Relaxed crystal structures

BaPt2Cd4 (P42/mnm), relaxed in r2SCAN:
{"group": "P4_2/mnm", "cell": {"a": 8.446, "c": 4.451}, "sites": [["Ba", "2b", 0, 0, 0.5], ["Cd", "8i", 0.0888, 0.3417, 0], ["Pt", "4g", 0.2211, 0.7789, 0]]}

Ba2Cd17 (R-3m), relaxed in r2SCAN:
{"group": "R-3m", "cell": {"a": 10.311, "c": 15.005}, "sites": [["Ba", "6c", 0, 0, 0.3373], ["Cd", "6c", 0, 0, 0.0991], ["Cd", "9d", 0.5, 0, 0.5], ["Cd", "18f", 0.2945, 0, 0], ["Cd", "18h", 0.4965, 0.5035, 0.1529]]}

Ba2Cd9Zn8 (R-3m), relaxed in r2SCAN:
{"group": "R-3m", "cell": {"a": 9.936, "c": 14.278}, "sites": [["Ba", "6c", 0, 0, 0.3373], ["Zn", "6c", 0, 0, 0.0915], ["Cd", "9d", 0.5, 0, 0.5], ["Zn", "18f", 0.2675, 0, 0], ["Cd", "18h", 0.4987, 0.5013, 0.1518]]}

Li2Ba2Cd15 (R-3m), relaxed in r2SCAN:
{"group": "R-3m", "cell": {"a": 10.312, "c": 14.894}, "sites": [["Ba", "6c", 0, 0, 0.3408], ["Li", "6c", 0, 0, 0.0998], ["Cd", "9d", 0.5, 0, 0.5], ["Cd", "18f", 0.2905, 0, 0], ["Cd", "18h", 0.4987, 0.5013, 0.1525]]}

BaPt2Cd7 (P6/mmm), relaxed in r2SCAN:
{"group": "P6/mmm", "cell": {"a": 5.93, "c": 7.451}, "sites": [["Ba", "1a", 0, 0, 0], ["Pt", "2c", "1/3", "2/3", 0], ["Cd", "6i", 0.5, 0, 0.296], ["Cd", "1b", 0, 0, 0.5]]}

Li7BaCd2 (P6/mmm), relaxed in r2SCAN:
{"group": "P6/mmm", "cell": {"a": 6.069, "c": 7.666}, "sites": [["Ba", "1a", 0, 0, 0], ["Cd", "2c", "1/3", "2/3", 0], ["Li", "6i", 0.5, 0, 0.3131], ["Li", "1b", 0, 0, 0.5]]}

Li3BaCd6 (P6/mmm), relaxed in r2SCAN:
{"group": "P6/mmm", "cell": {"a": 5.932, "c": 7.678}, "sites": [["Ba", "1a", 0, 0, 0], ["Li", "2c", "1/3", "2/3", 0], ["Cd", "6i", 0.5, 0, 0.3096], ["Li", "1b", 0, 0, 0.5]]}

Li3CaCd6 (P6/mmm), no spin, relaxed in r2SCAN:
{"group": "P6/mmm", "cell": {"a": 5.799, "c": 7.504}, "sites": [["Ca", "1a", 0, 0, 0], ["Li", "2c", "1/3", "2/3", 0], ["Cd", "6i", 0.5, 0, 0.3033], ["Li", "1b", 0, 0, 0.5]]}

BaMg7Cd2 (P6/mmm), relaxed in r2SCAN:
{"group": "P6/mmm", "cell": {"a": 6.101, "c": 7.911}, "sites": [["Ba", "1a", 0, 0, 0], ["Cd", "2c", "1/3", "2/3", 0], ["Mg", "6i", 0.5, 0, 0.3097], ["Mg", "1b", 0, 0, 0.5]]}

Li8Ba2Cd9 (R-3m), no spin, relaxed in r2SCAN:
{"group": "R-3m", "cell": {"a": 10.234, "c": 14.671}, "sites": [["Ba", "6c", 0, 0, 0.3507], ["Li", "6c", 0, 0, 0.105], ["Cd", "9d", 0.5, 0, 0.5], ["Li", "18f", 0.2957, 0, 0], ["Cd", "18h", 0.505, 0.495, 0.1518]]}

Ba2Cd15Zn2 (R-3m), relaxed in r2SCAN:
{"group": "R-3m", "cell": {"a": 10.242, "c": 14.87}, "sites": [["Ba", "6c", 0, 0, 0.3336], ["Zn", "6c", 0, 0, 0.0898], ["Cd", "9d", 0.5, 0, 0.5], ["Cd", "18f", 0.2919, 0, 0], ["Cd", "18h", 0.4972, 0.5028, 0.1529]]}

Li11Ba2Cd6 (R-3m), relaxed in r2SCAN:
{"group": "R-3m", "cell": {"a": 10.337, "c": 14.475}, "sites": [["Ba", "6c", 0, 0, 0.3484], ["Li", "6c", 0, 0, 0.0895], ["Li", "9d", 0.5, 0, 0.5], ["Cd", "18f", 0.2868, 0, 0], ["Li", "18h", 0.5078, 0.4922, 0.1492]]}

Li8Ba2Cd9 (R-3m), relaxed in r2SCAN:
{"group": "R-3m", "cell": {"a": 10.287, "c": 14.755}, "sites": [["Ba", "6c", 0, 0, 0.3426], ["Li", "6c", 0, 0, 0.0927], ["Cd", "9d", 0.5, 0, 0.5], ["Cd", "18f", 0.294, 0, 0], ["Li", "18h", 0.5093, 0.4907, 0.1516]]}
